Relaxed point defects in Ta7B2C6 (P-3m1)

Each is one defect in a periodic cell, named by the atoms that it adds and removes. Nearby atoms may have rearranged, and its site needn't be the most stable one. Unless it was free, the lattice is the bulk crystal's, which may come from another functional.

One interstitial H atom (B16C48HTa56), relaxed in r2SCAN with the lattice free:
121
Lattice="3.1418 5.4418 0 3.1418 -5.4418 0 0 0 -37.6496" pbc="T T T"
Ta 1.572 -2.723 -37.619
Ta 4.714 -2.71 -37.618
Ta 3.154 -0.009 -37.618
Ta 6.273 -0.009 -37.618
B 3.144 -3.63 -36.003
B 3.141 -1.817 -35.992
B 1.572 -0.908 -36.003
B 4.714 -0.909 -35.991
B 1.572 0.905 -35.988
B 4.714 0.907 -35.992
B 3.142 1.812 -36.003
B 3.144 3.625 -35.992
Ta 1.572 -2.723 -34.378
Ta 0.003 -0.001 -34.372
Ta 3.141 -0.001 -34.372
Ta 1.572 2.717 -34.372
C 3.143 -1.815 -33.047
C 1.572 0.905 -33.047
C 4.714 0.904 -33.047
C 3.142 3.626 -33.047
Ta 3.143 -3.63 -31.725
Ta 1.572 -0.908 -31.725
Ta 4.714 -0.909 -31.725
Ta 3.142 1.812 -31.725
C 1.572 -2.723 -30.478
C 0.001 -0.002 -30.477
C 3.143 -0.002 -30.477
C 1.572 2.719 -30.477
Ta 3.143 -1.816 -29.189
Ta 1.572 0.905 -29.187
Ta 4.714 0.905 -29.189
Ta 3.143 3.626 -29.189
C 3.143 -3.63 -27.879
C 1.572 -0.909 -27.879
C 4.714 -0.909 -27.878
C 3.143 1.812 -27.879
Ta 1.572 -2.723 -26.583
Ta 0.001 -0.002 -26.58
Ta 3.142 -0.002 -26.58
Ta 1.572 2.718 -26.58
C 3.143 -1.816 -25.301
C 1.572 0.905 -25.3
C 4.714 0.905 -25.301
C 3.143 3.626 -25.301
Ta 3.143 -3.63 -24.021
Ta 1.572 -0.908 -24.021
Ta 4.714 -0.909 -24.017
Ta 3.142 1.812 -24.021
C 1.572 -2.723 -22.714
C 0.001 -0.002 -22.714
C 3.143 -0.002 -22.714
C 1.572 2.719 -22.714
Ta 3.143 -1.816 -21.413
Ta 1.572 0.905 -21.417
Ta 4.714 0.905 -21.413
Ta 3.143 3.626 -21.413
C 3.143 -3.63 -20.134
C 1.572 -0.909 -20.134
C 4.714 -0.909 -20.134
C 3.143 1.812 -20.134
Ta 1.572 -2.723 -18.835
Ta 0.001 -0.002 -18.839
Ta 3.143 -0.002 -18.839
Ta 1.572 2.719 -18.839
C 3.143 -1.816 -17.544
C 1.572 0.905 -17.545
C 4.714 0.905 -17.544
C 3.143 3.626 -17.544
Ta 3.143 -3.63 -16.265
Ta 1.572 -0.909 -16.265
Ta 4.714 -0.909 -16.269
Ta 3.143 1.812 -16.265
C 1.572 -2.723 -14.964
C 0.001 -0.002 -14.964
C 3.143 -0.002 -14.964
C 1.572 2.719 -14.964
Ta 3.143 -1.816 -13.66
Ta 1.572 0.905 -13.657
Ta 4.714 0.905 -13.66
Ta 3.142 3.626 -13.66
C 3.142 -3.63 -12.378
C 1.572 -0.909 -12.378
C 4.714 -0.909 -12.378
C 3.143 1.812 -12.378
Ta 1.572 -2.723 -11.101
Ta 0.001 -0.002 -11.097
Ta 3.143 -0.002 -11.097
Ta 1.572 2.719 -11.097
C 3.143 -1.816 -9.799
C 1.572 0.905 -9.8
C 4.714 0.905 -9.799
C 3.142 3.626 -9.799
Ta 3.144 -3.631 -8.49
Ta 1.572 -0.908 -8.49
Ta 4.714 -0.909 -8.481
Ta 3.142 1.811 -8.49
C 1.572 -2.723 -7.2
C 3.145 -0.004 -7.202
C 1.572 2.722 -7.202
C 3.14 5.438 -7.202
Ta 3.142 -1.817 -5.951
Ta 1.572 0.905 -5.984
Ta 4.714 0.906 -5.951
Ta 3.144 3.625 -5.951
C 3.126 -3.62 -4.632
C 1.572 -0.928 -4.632
C 4.714 -0.909 -4.594
C 3.159 1.822 -4.632
H 1.572 0.905 -3.357
Ta 1.572 -2.723 -3.293
Ta 4.714 -2.713 -3.281
Ta 3.151 -0.007 -3.281
Ta 6.276 -0.007 -3.281
B 3.148 -3.633 -1.633
B 3.138 -1.819 -1.614
B 1.572 -0.903 -1.633
B 4.714 -0.909 -1.623
B 4.714 0.91 -1.614
B 3.138 1.809 -1.633
B 3.147 3.623 -1.614
B 1.572 0.905 -1.465
